Relaxed structures from a DFT study of the D513 Ni2Al3(11-20) / 7.4 O atoms per nm² / D513 Ni2Al3(11-20) junction

They can include metastable forms and reference structures, such as a clean host or a free molecule. Learned potentials proposed many of the starting structures, and made any amorphous part.

The stack (Al60Ni40O5), relaxed in r2SCAN under constraints:
105
Lattice="8.4748 0 0 2.8852 7.9685 0 0 0 34" pbc="T T F"
Al 6.545 0.737 6.5
Ni 0.538 1.246 6.5
Al 2.84 1.992 6.5
Ni 5.142 2.738 6.5
Al 7.609 3.247 6.5
Al 3.75 4.721 6.5
Ni 6.218 5.231 6.5
Al 8.52 5.976 6.5
Ni 10.822 6.722 6.5
Al 4.815 7.231 6.5
Al 0 0 8.503
Ni 2.302 0.746 8.503
Al 4.769 1.255 8.503
Al 9.385 2.729 8.503
Ni 3.378 3.239 8.503
Al 5.68 3.984 8.503
Ni 7.982 4.73 8.503
Al 1.975 5.239 8.503
Al 6.59 6.713 8.503
Ni 9.058 7.223 8.503
Al 3.745 4.681 10.436
Al 4.824 7.27 10.445
Al 6.544 0.713 10.479
Ni 0.517 1.261 10.531
Al 2.858 1.977 10.506
Ni 5.169 2.731 10.547
Al 7.61 3.273 10.475
Ni 6.179 5.234 10.539
Al 8.509 5.987 10.499
Ni 10.851 6.712 10.525
Al 9.455 2.725 12.436
Al 1.906 5.248 12.401
Al 6.658 6.69 12.424
Ni 2.326 0.702 12.549
Al 4.762 1.286 12.483
Ni 4.267 5.962 12.504
Al 11.353 7.967 12.536
Ni 3.358 3.312 12.563
Al 5.724 3.959 12.562
Ni 8.001 4.676 12.554
Ni 9.022 7.28 12.555
Ni 7.148 1.986 12.689
Al 4.766 7.307 14.438
Al 2.916 1.975 14.476
Al 3.876 4.628 14.491
Ni 6.142 5.386 14.521
Ni 7.065 7.941 14.499
Al 8.592 5.96 14.611
Al 6.642 0.622 14.73
Ni 5.234 2.628 14.652
Al 7.599 3.341 14.743
O 8.861 4.415 15.486
O 9.761 6.974 15.536
O 1.899 2.296 15.902
O 3.851 7.637 15.947
O 2.957 4.957 15.993
Al 4.664 1.243 16.642
Al 0.599 1.295 16.59
Al 1.629 3.915 16.639
Al 6.486 6.702 16.62
Ni 6.893 2.073 16.745
Al 5.658 4.103 16.652
Al 2.573 6.585 16.682
Al 6.498 0.615 18.643
Ni 5.989 5.436 18.649
Ni 4.112 0.001 18.653
Ni 5.101 2.684 18.681
Al 7.5 3.45 18.724
Al 3.688 4.69 18.747
Al 2.685 1.996 18.848
Al 8.424 5.945 18.844
Ni 8.759 1.401 18.852
Ni 9.874 4.034 18.915
Al 4.611 7.431 18.879
Ni 10.782 6.652 18.987
Ni 6.96 1.964 20.712
Ni 8.851 7.429 20.746
Al 4.548 1.412 20.816
Al 9.284 2.725 20.821
Ni 3.201 3.428 20.776
Al 5.644 3.996 20.801
Ni 4.199 5.947 20.786
Al 6.523 6.689 20.781
Al 8.406 0.028 20.904
Al 10.217 5.386 20.926
Al 6.478 0.709 22.803
Ni 8.78 1.455 22.803
Al 2.773 1.964 22.803
Al 7.389 3.438 22.803
Ni 9.857 3.947 22.803
Al 3.684 4.693 22.803
Ni 5.986 5.439 22.803
Al 8.453 5.948 22.803
Al 4.594 7.422 22.803
Ni 7.062 7.932 22.803
Al 4.549 1.446 24.806
Ni 7.017 1.955 24.806
Al 9.318 2.701 24.806
Ni 3.146 3.447 24.806
Al 5.613 3.956 24.806
Al 10.229 5.43 24.806
Ni 4.222 5.94 24.806
Al 6.524 6.685 24.806
Ni 8.826 7.431 24.806
Al 11.293 7.94 24.806

The stack (Al60Ni40O5), relaxed in r2SCAN under constraints:
105
Lattice="8.4748 0 0 2.8852 7.9685 0 0 0 34" pbc="T T F"
Al 6.545 0.737 6.5
Ni 0.538 1.246 6.5
Al 2.84 1.992 6.5
Ni 5.142 2.738 6.5
Al 7.609 3.247 6.5
Al 3.75 4.721 6.5
Ni 6.218 5.231 6.5
Al 8.52 5.976 6.5
Ni 10.822 6.722 6.5
Al 4.815 7.231 6.5
Al 0 0 8.503
Ni 2.302 0.746 8.503
Al 4.769 1.255 8.503
Al 9.385 2.729 8.503
Ni 3.378 3.239 8.503
Al 5.68 3.984 8.503
Ni 7.982 4.73 8.503
Al 1.975 5.239 8.503
Al 6.59 6.713 8.503
Ni 9.058 7.223 8.503
Al 7.634 3.288 10.447
Al 6.531 0.697 10.456
Ni 0.505 1.239 10.527
Al 2.835 2.001 10.489
Ni 5.185 2.739 10.544
Al 3.743 4.71 10.503
Ni 6.229 5.236 10.489
Al 8.526 5.969 10.53
Ni 10.825 6.711 10.505
Al 4.814 7.235 10.492
Al 4.704 1.256 12.434
Al 9.421 2.712 12.44
Al 6.554 6.651 12.45
Ni 2.337 0.72 12.523
Ni 7.095 2.007 12.467
Ni 3.351 3.241 12.549
Al 5.633 4.084 12.521
Al 1.937 5.291 12.453
Al 11.34 7.926 12.51
Ni 8.019 4.663 12.601
Ni 8.982 7.294 12.672
O 5.295 5.602 13.66
Al 3.793 4.713 14.381
Al 4.707 7.233 14.377
Ni 0.545 1.288 14.463
Al 2.812 2 14.453
Ni 1.461 3.99 14.542
Ni 10.834 6.658 14.609
Al 6.588 0.696 14.706
Al 7.57 3.307 14.687
Al 8.48 5.983 14.665
O 6.198 2.335 15.336
O 3.763 1.618 15.902
O 5.716 6.99 15.852
O 4.638 4.373 15.953
Al 6.033 5.355 16.523
Al 0.066 0.032 16.597
Al 4.122 0.01 16.581
Al 0.973 2.572 16.596
Al 5.023 2.723 16.593
Al 2.121 5.239 16.61
Ni 8.249 4.655 16.661
Ni 9.16 7.164 16.679
Al 6.728 0.693 18.631
Ni 0.72 1.222 18.618
Al 7.657 3.194 18.623
Ni 1.612 3.909 18.636
Ni 2.555 6.602 18.605
Al 3.027 1.927 18.682
Al 8.67 5.921 18.673
Al 3.996 4.633 18.808
Ni 6.372 5.224 18.807
Al 4.951 7.174 18.784
Ni 5.287 2.621 18.87
Ni 7.308 7.907 18.883
Ni 2.489 0.674 20.713
Al 1.046 2.628 20.744
Ni 3.49 3.192 20.732
Ni 8.185 4.646 20.677
Ni 9.201 7.174 20.682
Al 3.032 7.921 20.699
Al 4.96 1.232 20.837
Al 5.868 3.905 20.772
Al 2.13 5.206 20.77
Al 6.755 6.606 20.834
Al 6.708 0.674 22.74
Ni 0.701 1.183 22.74
Al 3.003 1.929 22.74
Ni 5.305 2.675 22.74
Al 7.772 3.184 22.74
Al 3.913 4.658 22.74
Ni 6.381 5.167 22.74
Al 8.683 5.913 22.74
Ni 2.51 6.659 22.74
Al 4.978 7.168 22.74
Ni 2.465 0.682 24.742
Al 4.933 1.192 24.742
Al 1.074 2.666 24.742
Ni 3.541 3.175 24.742
Al 5.843 3.921 24.742
Ni 8.145 4.667 24.742
Al 2.138 5.176 24.742
Al 6.753 6.65 24.742
Ni 9.221 7.16 24.742
Al 3.048 7.905 24.742

The stack (Al60Ni40O5), relaxed in r2SCAN under constraints:
105
Lattice="8.4748 0 0 2.8852 7.9685 0 0 0 34" pbc="T T F"
Al 6.545 0.737 6.5
Ni 0.538 1.246 6.5
Al 2.84 1.992 6.5
Ni 5.142 2.738 6.5
Al 7.609 3.247 6.5
Al 3.75 4.721 6.5
Ni 6.218 5.231 6.5
Al 8.52 5.976 6.5
Ni 10.822 6.722 6.5
Al 4.815 7.231 6.5
Al 0 0 8.503
Ni 2.302 0.746 8.503
Al 4.769 1.255 8.503
Al 9.385 2.729 8.503
Ni 3.378 3.239 8.503
Al 5.68 3.984 8.503
Ni 7.982 4.73 8.503
Al 1.975 5.239 8.503
Al 6.59 6.713 8.503
Ni 9.058 7.223 8.503
Al 6.535 0.712 10.488
Ni 0.503 1.236 10.537
Al 2.827 2.002 10.486
Al 7.62 3.268 10.461
Al 3.755 4.713 10.484
Ni 6.243 5.238 10.48
Al 8.537 5.978 10.51
Ni 10.829 6.722 10.51
Al 4.806 7.233 10.493
Ni 5.163 2.734 10.551
Al 9.404 2.7 12.445
Al 1.975 5.295 12.431
Al 6.561 6.65 12.431
Ni 2.323 0.718 12.522
Al 4.701 1.245 12.456
Ni 3.351 3.24 12.526
Al 5.641 4.09 12.508
Ni 8.083 4.67 12.5
Al 11.32 7.946 12.537
Ni 7.013 2.063 12.647
Ni 8.967 7.249 12.685
O 5.316 5.61 13.618
Al 2.816 1.986 14.431
Al 3.841 4.7 14.39
Al 4.741 7.221 14.372
Ni 1.566 3.982 14.45
Ni 0.534 1.291 14.555
Ni 10.867 6.627 14.617
Al 6.59 0.69 14.673
Al 7.613 3.299 14.707
Al 8.538 5.967 14.739
O 7.262 4.908 15.409
O 3.923 1.572 15.744
O 4.728 4.262 15.899
O 5.701 6.99 15.903
Al 5.13 2.638 16.527
Al 4.151 0.003 16.575
Al 1.073 2.684 16.603
Al 1.997 5.225 16.605
Al 6.024 5.327 16.586
Al 3.129 7.858 16.611
Ni 7.308 1.82 16.686
Ni 9.258 7.322 16.693
Al 8.629 5.887 18.546
Ni 0.74 1.231 18.591
Al 7.707 3.261 18.628
Ni 2.549 6.564 18.61
Al 6.774 0.65 18.747
Al 3.068 1.91 18.668
Ni 1.666 3.912 18.683
Ni 5.361 2.606 18.815
Al 4.019 4.626 18.811
Al 4.95 7.168 18.816
Ni 6.338 5.24 18.872
Ni 7.321 7.887 18.876
Ni 2.496 0.678 20.71
Al 1.053 2.619 20.744
Ni 3.497 3.175 20.721
Ni 8.206 4.654 20.651
Ni 9.201 7.144 20.663
Al 3.045 7.906 20.709
Al 4.974 1.227 20.821
Al 5.879 3.884 20.774
Al 2.147 5.202 20.775
Al 6.757 6.608 20.848
Al 6.719 0.664 22.737
Ni 0.712 1.173 22.737
Al 3.014 1.919 22.737
Ni 5.316 2.664 22.737
Al 7.784 3.174 22.737
Al 3.925 4.648 22.737
Ni 6.392 5.157 22.737
Al 8.694 5.903 22.737
Ni 2.521 6.649 22.737
Al 4.989 7.158 22.737
Ni 2.476 0.672 24.74
Al 4.944 1.182 24.74
Al 1.085 2.656 24.74
Ni 3.552 3.165 24.74
Al 5.854 3.911 24.74
Ni 8.156 4.656 24.74
Al 2.149 5.166 24.74
Al 6.765 6.64 24.74
Ni 9.232 7.149 24.74
Al 3.059 7.895 24.74

The stack (Al60Ni40O5), relaxed in r2SCAN under constraints:
105
Lattice="8.4748 0 0 2.8852 7.9685 0 0 0 34" pbc="T T F"
Al 6.545 0.737 6.5
Ni 0.538 1.246 6.5
Al 2.84 1.992 6.5
Ni 5.142 2.738 6.5
Al 7.609 3.247 6.5
Al 3.75 4.721 6.5
Ni 6.218 5.231 6.5
Al 8.52 5.976 6.5
Ni 10.822 6.722 6.5
Al 4.815 7.231 6.5
Al 0 0 8.503
Ni 2.302 0.746 8.503
Al 4.769 1.255 8.503
Al 9.385 2.729 8.503
Ni 3.378 3.239 8.503
Al 5.68 3.984 8.503
Ni 7.982 4.73 8.503
Al 1.975 5.239 8.503
Al 6.59 6.713 8.503
Ni 9.058 7.223 8.503
Al 6.531 0.695 10.468
Ni 0.493 1.24 10.54
Al 2.833 2.006 10.467
Ni 5.186 2.737 10.543
Al 7.626 3.284 10.45
Al 3.737 4.71 10.504
Ni 6.239 5.226 10.479
Al 8.532 5.971 10.546
Ni 10.83 6.713 10.536
Al 4.816 7.234 10.477
Ni 2.323 0.767 12.437
Al 9.44 2.723 12.439
Al 4.673 1.262 12.453
Ni 7.081 2.009 12.497
Ni 3.316 3.216 12.5
Al 5.55 4.065 12.55
Al 6.498 6.689 12.474
Ni 8.04 4.664 12.56
Al 2.042 5.299 12.555
Ni 9.001 7.304 12.643
Al 2.972 7.87 12.571
O 5.446 5.597 13.497
Ni 8.936 1.353 14.422
Ni 9.886 3.986 14.514
Al 6.603 0.774 14.622
Al 7.566 3.291 14.623
Al 8.497 5.978 14.6
Ni 10.736 6.734 14.619
Al 2.614 0.658 14.728
Al 3.647 3.253 14.783
Al 4.411 6.01 14.846
O 6.078 2.418 15.493
O 3.656 1.707 15.701
O 5.579 7.11 15.663
O 4.521 4.472 15.782
Al 1.021 2.602 16.543
Al 2.105 5.264 16.55
Al 0.059 0.074 16.556
Ni 8.18 4.689 16.621
Ni 9.093 7.247 16.662
Al 5.066 1.347 16.778
Al 5.928 3.858 16.76
Al 6.837 6.619 16.811
Ni 0.768 1.241 18.593
Ni 1.66 3.917 18.586
Ni 2.599 6.621 18.571
Al 6.845 0.69 18.745
Al 3.054 1.958 18.657
Al 7.771 3.193 18.715
Ni 6.405 5.229 18.704
Al 8.759 5.914 18.688
Ni 5.344 2.646 18.751
Al 4.008 4.651 18.776
Al 4.963 7.185 18.796
Ni 7.362 7.934 18.762
Ni 2.556 0.68 20.68
Al 1.126 2.641 20.737
Ni 3.564 3.202 20.704
Al 5.91 3.922 20.732
Ni 8.231 4.66 20.669
Al 2.189 5.213 20.747
Ni 9.257 7.184 20.673
Al 3.103 7.927 20.695
Al 5.011 1.248 20.791
Al 6.814 6.623 20.79
Al 6.768 0.683 22.717
Ni 0.761 1.192 22.717
Al 3.062 1.938 22.717
Ni 5.364 2.684 22.717
Al 7.832 3.193 22.717
Al 3.973 4.667 22.717
Ni 6.441 5.177 22.717
Al 8.742 5.922 22.717
Ni 2.569 6.668 22.717
Al 5.037 7.177 22.717
Ni 2.524 0.692 24.72
Al 4.992 1.201 24.72
Al 1.133 2.675 24.72
Ni 3.601 3.184 24.72
Al 5.902 3.93 24.72
Ni 8.204 4.676 24.72
Al 2.197 5.185 24.72
Al 6.813 6.659 24.72
Ni 9.281 7.169 24.72
Al 3.108 7.914 24.72

The stack (Al60Ni40O5), relaxed in r2SCAN under constraints:
105
Lattice="8.4748 0 0 2.8852 7.9685 0 0 0 34" pbc="T T F"
Al 6.545 0.737 6.5
Ni 0.538 1.246 6.5
Al 2.84 1.992 6.5
Ni 5.142 2.738 6.5
Al 7.609 3.247 6.5
Al 3.75 4.721 6.5
Ni 6.218 5.231 6.5
Al 8.52 5.976 6.5
Ni 10.822 6.722 6.5
Al 4.815 7.231 6.5
Al 0 0 8.503
Ni 2.302 0.746 8.503
Al 4.769 1.255 8.503
Al 9.385 2.729 8.503
Ni 3.378 3.239 8.503
Al 5.68 3.984 8.503
Ni 7.982 4.73 8.503
Al 1.975 5.239 8.503
Al 6.59 6.713 8.503
Ni 9.058 7.223 8.503
Al 3.753 4.686 10.441
Al 4.832 7.274 10.441
Al 6.544 0.713 10.452
Ni 0.511 1.265 10.522
Al 2.846 1.985 10.501
Al 7.61 3.282 10.47
Al 8.501 5.986 10.504
Ni 10.85 6.705 10.513
Ni 5.17 2.729 10.552
Ni 6.187 5.242 10.559
Al 1.91 5.251 12.409
Al 8.459 0.003 12.538
Ni 2.276 0.69 12.512
Al 4.717 1.247 12.476
Al 9.438 2.707 12.461
Ni 4.289 6.003 12.494
Al 6.67 6.715 12.502
Ni 9.044 7.278 12.488
Ni 7.094 1.979 12.593
Ni 3.356 3.282 12.556
Al 5.695 3.981 12.556
Ni 8.028 4.674 12.647
Al 3.748 4.7 14.446
Al 2.922 1.857 14.479
Al 4.847 7.35 14.509
Al 6.504 0.781 14.598
Ni 5.112 2.757 14.64
Ni 6.056 5.296 14.62
Al 8.397 5.943 14.641
Al 7.503 3.331 14.669
O 9.324 7.209 15.51
O 1.663 2.43 15.644
O 3.273 0.344 15.686
O 2.526 5.136 15.683
O 3.542 7.716 15.735
Al 8.929 1.375 16.452
Al 9.892 3.988 16.476
Al 10.725 6.724 16.545
Al 4.476 1.405 16.675
Ni 6.755 2.191 16.684
Al 5.328 4.117 16.653
Ni 7.671 4.685 16.712
Al 6.398 6.733 16.672
Al 6.289 0.702 18.579
Ni 5.754 5.476 18.622
Ni 3.935 0.096 18.71
Ni 8.549 1.452 18.73
Ni 4.826 2.741 18.683
Al 3.429 4.762 18.667
Al 8.234 6.077 18.665
Al 2.443 2.058 18.792
Al 7.216 3.485 18.771
Ni 9.588 4.093 18.752
Al 4.413 7.486 18.8
Ni 10.583 6.738 18.894
Ni 6.732 2.018 20.667
Al 9.058 2.781 20.739
Ni 2.944 3.501 20.705
Ni 3.964 6.007 20.712
Al 6.314 6.723 20.722
Ni 8.632 7.49 20.67
Al 8.187 0.088 20.828
Al 4.304 1.471 20.782
Al 5.385 4.051 20.769
Al 9.961 5.443 20.816
Ni 3.943 0.026 22.735
Al 6.245 0.772 22.735
Ni 8.546 1.517 22.735
Al 2.539 2.027 22.735
Al 7.155 3.501 22.735
Ni 9.623 4.01 22.735
Al 3.45 4.756 22.735
Ni 5.752 5.502 22.735
Al 8.219 6.011 22.735
Al 4.36 7.485 22.735
Al 8.174 0.034 24.738
Al 4.315 1.509 24.738
Ni 6.783 2.018 24.738
Al 9.085 2.764 24.738
Ni 2.912 3.509 24.738
Al 5.379 4.019 24.738
Al 9.995 5.493 24.738
Ni 3.988 6.002 24.738
Al 6.29 6.748 24.738
Ni 8.592 7.494 24.738

The stack (Al60Ni40O5), relaxed in r2SCAN under constraints:
105
Lattice="8.4748 0 0 2.8852 7.9685 0 0 0 34" pbc="T T F"
Al 6.545 0.737 6.5
Ni 0.538 1.246 6.5
Al 2.84 1.992 6.5
Ni 5.142 2.738 6.5
Al 7.609 3.247 6.5
Al 3.75 4.721 6.5
Ni 6.218 5.231 6.5
Al 8.52 5.976 6.5
Ni 10.822 6.722 6.5
Al 4.815 7.231 6.5
Al 0 0 8.503
Ni 2.302 0.746 8.503
Al 4.769 1.255 8.503
Al 9.385 2.729 8.503
Ni 3.378 3.239 8.503
Al 5.68 3.984 8.503
Ni 7.982 4.73 8.503
Al 1.975 5.239 8.503
Al 6.59 6.713 8.503
Ni 9.058 7.223 8.503
Al 7.615 3.28 10.449
Al 3.737 4.683 10.445
Al 4.818 7.273 10.447
Al 6.54 0.699 10.457
Ni 0.513 1.257 10.537
Al 2.85 1.979 10.511
Ni 5.164 2.726 10.534
Ni 6.186 5.238 10.533
Al 8.518 5.978 10.506
Ni 10.85 6.71 10.55
Al 9.451 2.713 12.436
Al 10.368 5.249 12.435
Al 6.637 6.681 12.399
Al 4.732 1.295 12.455
Ni 7.105 2.004 12.53
Al 5.677 3.97 12.522
Ni 4.262 5.974 12.512
Al 8.476 0.014 12.577
Ni 2.31 0.707 12.571
Ni 3.34 3.345 12.591
Ni 7.989 4.631 12.587
Ni 9.061 7.279 12.57
Ni 7.091 7.93 14.388
Al 2.911 2.021 14.488
Ni 6.108 5.275 14.503
Al 8.45 6.009 14.45
Al 4.835 7.299 14.511
Al 6.526 0.654 14.573
Ni 5.226 2.684 14.582
Al 7.591 3.25 14.612
Al 3.783 4.718 14.561
O 9.152 3.12 15.539
O 2.594 5.375 15.746
O 3.798 7.865 15.835
O 8.634 5.759 16.225
O 2.668 1.848 16.274
Al 4.348 1.132 16.62
Al 0.883 1.596 16.561
Al 5.645 3.863 16.645
Al 9.794 4.449 16.646
Al 6.884 6.362 16.613
Al 10.818 7.095 16.568
Ni 6.757 1.661 16.714
Al 6.387 0.33 18.647
Al 3.628 4.408 18.647
Ni 5.956 5.167 18.637
Ni 8.683 1.107 18.745
Ni 5.035 2.379 18.711
Al 7.415 3.129 18.665
Ni 6.943 7.698 18.682
Al 2.614 1.692 18.846
Ni 9.81 3.752 18.849
Al 4.558 7.132 18.771
Al 8.334 5.625 18.946
Ni 10.717 6.392 18.892
Ni 6.898 1.674 20.683
Ni 3.13 3.151 20.715
Ni 4.125 5.658 20.719
Ni 8.782 7.141 20.736
Al 4.483 1.135 20.803
Al 9.207 2.446 20.765
Al 5.587 3.724 20.758
Al 6.419 6.44 20.756
Al 11.24 7.714 20.833
Al 10.183 5.114 20.884
Al 6.41 0.423 22.759
Ni 8.712 1.169 22.759
Al 2.705 1.678 22.759
Al 7.321 3.153 22.759
Ni 9.788 3.662 22.759
Al 3.615 4.408 22.759
Ni 5.917 5.153 22.759
Al 8.385 5.663 22.759
Al 4.526 7.137 22.759
Ni 6.994 7.646 22.759
Al 4.481 1.161 24.762
Ni 6.948 1.67 24.762
Al 9.25 2.416 24.762
Ni 3.077 3.161 24.762
Al 5.545 3.671 24.762
Al 10.161 5.145 24.762
Ni 4.154 5.654 24.762
Al 6.455 6.4 24.762
Ni 8.757 7.146 24.762
Al 11.225 7.655 24.762

The stack (Al60Ni40O5), relaxed in r2SCAN under constraints:
105
Lattice="8.4748 0 0 2.8852 7.9685 0 0 0 34" pbc="T T F"
Al 6.545 0.737 6.5
Ni 0.538 1.246 6.5
Al 2.84 1.992 6.5
Ni 5.142 2.738 6.5
Al 7.609 3.247 6.5
Al 3.75 4.721 6.5
Ni 6.218 5.231 6.5
Al 8.52 5.976 6.5
Ni 10.822 6.722 6.5
Al 4.815 7.231 6.5
Al 0 0 8.503
Ni 2.302 0.746 8.503
Al 4.769 1.255 8.503
Al 9.385 2.729 8.503
Ni 3.378 3.239 8.503
Al 5.68 3.984 8.503
Ni 7.982 4.73 8.503
Al 1.975 5.239 8.503
Al 6.59 6.713 8.503
Ni 9.058 7.223 8.503
Al 7.627 3.289 10.447
Al 6.526 0.693 10.479
Al 2.833 1.97 10.467
Ni 5.19 2.737 10.538
Al 3.749 4.716 10.481
Ni 6.23 5.233 10.486
Al 8.523 5.982 10.527
Ni 10.833 6.723 10.527
Al 4.801 7.244 10.481
Ni 0.491 1.241 10.566
Ni 3.329 3.222 12.406
Al 6.467 6.684 12.448
Ni 2.339 0.779 12.533
Al 4.688 1.264 12.472
Ni 7.042 2.051 12.501
Al 9.431 2.734 12.459
Ni 8.024 4.704 12.543
Al 2.035 5.261 12.49
Al 5.552 4.096 12.563
Ni 8.993 7.251 12.583
Al 2.973 7.846 12.602
O 5.458 5.619 13.593
Ni 0.51 1.375 14.434
Al 6.68 0.702 14.518
Ni 9.713 4.066 14.511
Ni 10.557 6.578 14.528
Al 7.49 3.289 14.576
Al 3.298 3.022 14.704
Al 8.283 6.053 14.657
Al 2.713 0.279 14.803
Al 4.144 5.716 14.761
O 7.208 7.366 15.404
O 4.4 4.145 15.58
O 3.415 1.63 15.802
O 4.863 6.96 15.948
Al 0.982 2.541 16.513
Al 3.051 7.718 16.484
Ni 7.081 1.836 16.58
Al 10.206 5.327 16.585
Al 4.844 0.909 16.661
Ni 7.907 4.444 16.675
Al 5.659 3.713 16.761
Al 6.479 6.434 16.826
Ni 0.442 1.132 18.523
Ni 1.456 3.779 18.547
Al 6.615 0.409 18.584
Al 3.767 4.427 18.647
Al 2.813 1.753 18.705
Al 7.553 3.144 18.733
Ni 6.069 5.104 18.714
Al 8.483 5.754 18.703
Ni 2.448 6.427 18.695
Ni 7.127 7.77 18.725
Ni 5.179 2.423 18.769
Al 4.769 7.204 18.89
Ni 7.066 1.698 20.64
Ni 8.955 7.17 20.639
Al 0.928 2.442 20.664
Ni 3.25 3.186 20.679
Al 10.289 5.128 20.73
Ni 4.262 5.688 20.687
Al 6.641 6.397 20.72
Al 4.606 1.146 20.776
Al 5.714 3.73 20.771
Al 2.889 7.72 20.764
Al 6.562 0.452 22.7
Ni 8.864 1.197 22.7
Al 2.857 1.707 22.7
Al 7.473 3.181 22.7
Ni 1.466 3.69 22.7
Al 3.768 4.436 22.7
Ni 6.069 5.182 22.7
Al 8.537 5.691 22.7
Al 4.678 7.165 22.7
Ni 7.146 7.674 22.7
Al 4.633 1.189 24.703
Ni 7.101 1.698 24.703
Al 0.928 2.444 24.703
Ni 3.229 3.189 24.703
Al 5.697 3.699 24.703
Al 10.313 5.173 24.703
Ni 4.306 5.682 24.703
Al 6.608 6.428 24.703
Ni 8.909 7.174 24.703
Al 2.902 7.683 24.703

The stack (Al60Ni40O5), relaxed in r2SCAN under constraints:
105
Lattice="8.4748 0 0 2.8852 7.9685 0 0 0 34" pbc="T T F"
Al 6.545 0.737 6.5
Ni 0.538 1.246 6.5
Al 2.84 1.992 6.5
Ni 5.142 2.738 6.5
Al 7.609 3.247 6.5
Al 3.75 4.721 6.5
Ni 6.218 5.231 6.5
Al 8.52 5.976 6.5
Ni 10.822 6.722 6.5
Al 4.815 7.231 6.5
Al 0 0 8.503
Ni 2.302 0.746 8.503
Al 4.769 1.255 8.503
Al 9.385 2.729 8.503
Ni 3.378 3.239 8.503
Al 5.68 3.984 8.503
Ni 7.982 4.73 8.503
Al 1.975 5.239 8.503
Al 6.59 6.713 8.503
Ni 9.058 7.223 8.503
Al 7.621 3.283 10.432
Al 6.509 0.695 10.459
Ni 0.497 1.24 10.524
Al 2.851 1.974 10.507
Al 3.729 4.695 10.511
Ni 6.225 5.243 10.506
Al 8.557 5.941 10.496
Ni 10.833 6.709 10.501
Al 4.796 7.224 10.492
Ni 5.186 2.757 10.566
Al 6.693 6.774 12.31
Al 9.417 2.711 12.409
Al 4.727 1.32 12.505
Ni 7.075 2.027 12.485
Ni 7.992 4.674 12.544
Al 1.94 5.288 12.461
Al 2.889 7.919 12.496
Ni 2.354 0.7 12.579
Ni 3.3 3.203 12.602
Al 5.592 4.147 12.551
Ni 9.025 7.319 12.578
O 5.237 5.389 13.881
Al 4.726 7.104 14.276
Ni 8.958 1.338 14.412
Ni 9.816 3.984 14.5
Al 3.699 4.632 14.463
Ni 10.765 6.662 14.546
Al 6.656 0.731 14.617
Al 2.784 1.964 14.606
Al 7.479 3.301 14.595
Al 8.439 6.014 14.551
O 5.962 2.526 15.453
O 5.176 7.172 16
O 3.446 1.714 16.24
O 4.08 4.495 16.217
Al 9.278 2.579 16.538
Al 3.394 7.819 16.504
Ni 8.126 4.704 16.566
Al 2.252 5.169 16.573
Ni 9.097 7.227 16.575
Al 5.135 1.353 16.682
Al 5.741 3.931 16.715
Al 6.729 6.681 16.724
Al 3.032 1.908 18.152
Al 6.847 0.669 18.646
Ni 0.753 1.237 18.571
Ni 1.608 3.869 18.61
Al 8.751 5.909 18.605
Ni 2.586 6.625 18.551
Ni 5.328 2.601 18.734
Al 7.707 3.182 18.673
Al 3.99 4.631 18.683
Ni 6.41 5.228 18.651
Ni 7.369 7.92 18.731
Al 4.954 7.15 18.802
Ni 2.573 0.704 20.555
Ni 3.518 3.16 20.555
Ni 8.224 4.651 20.592
Ni 9.252 7.169 20.601
Al 3.089 7.933 20.635
Al 5.009 1.233 20.731
Al 1.101 2.622 20.682
Al 5.879 3.927 20.666
Al 2.182 5.202 20.68
Al 6.822 6.624 20.735
Al 6.755 0.675 22.636
Ni 0.748 1.184 22.636
Al 3.05 1.93 22.636
Ni 5.352 2.676 22.636
Al 7.819 3.185 22.636
Al 3.96 4.659 22.636
Ni 6.428 5.169 22.636
Al 8.73 5.914 22.636
Ni 2.557 6.66 22.636
Al 5.025 7.169 22.636
Ni 2.512 0.684 24.639
Al 4.979 1.193 24.639
Al 1.12 2.667 24.639
Ni 3.588 3.177 24.639
Al 5.89 3.922 24.639
Ni 8.192 4.668 24.639
Al 2.185 5.177 24.639
Al 6.8 6.651 24.639
Ni 9.268 7.161 24.639
Al 3.095 7.907 24.639
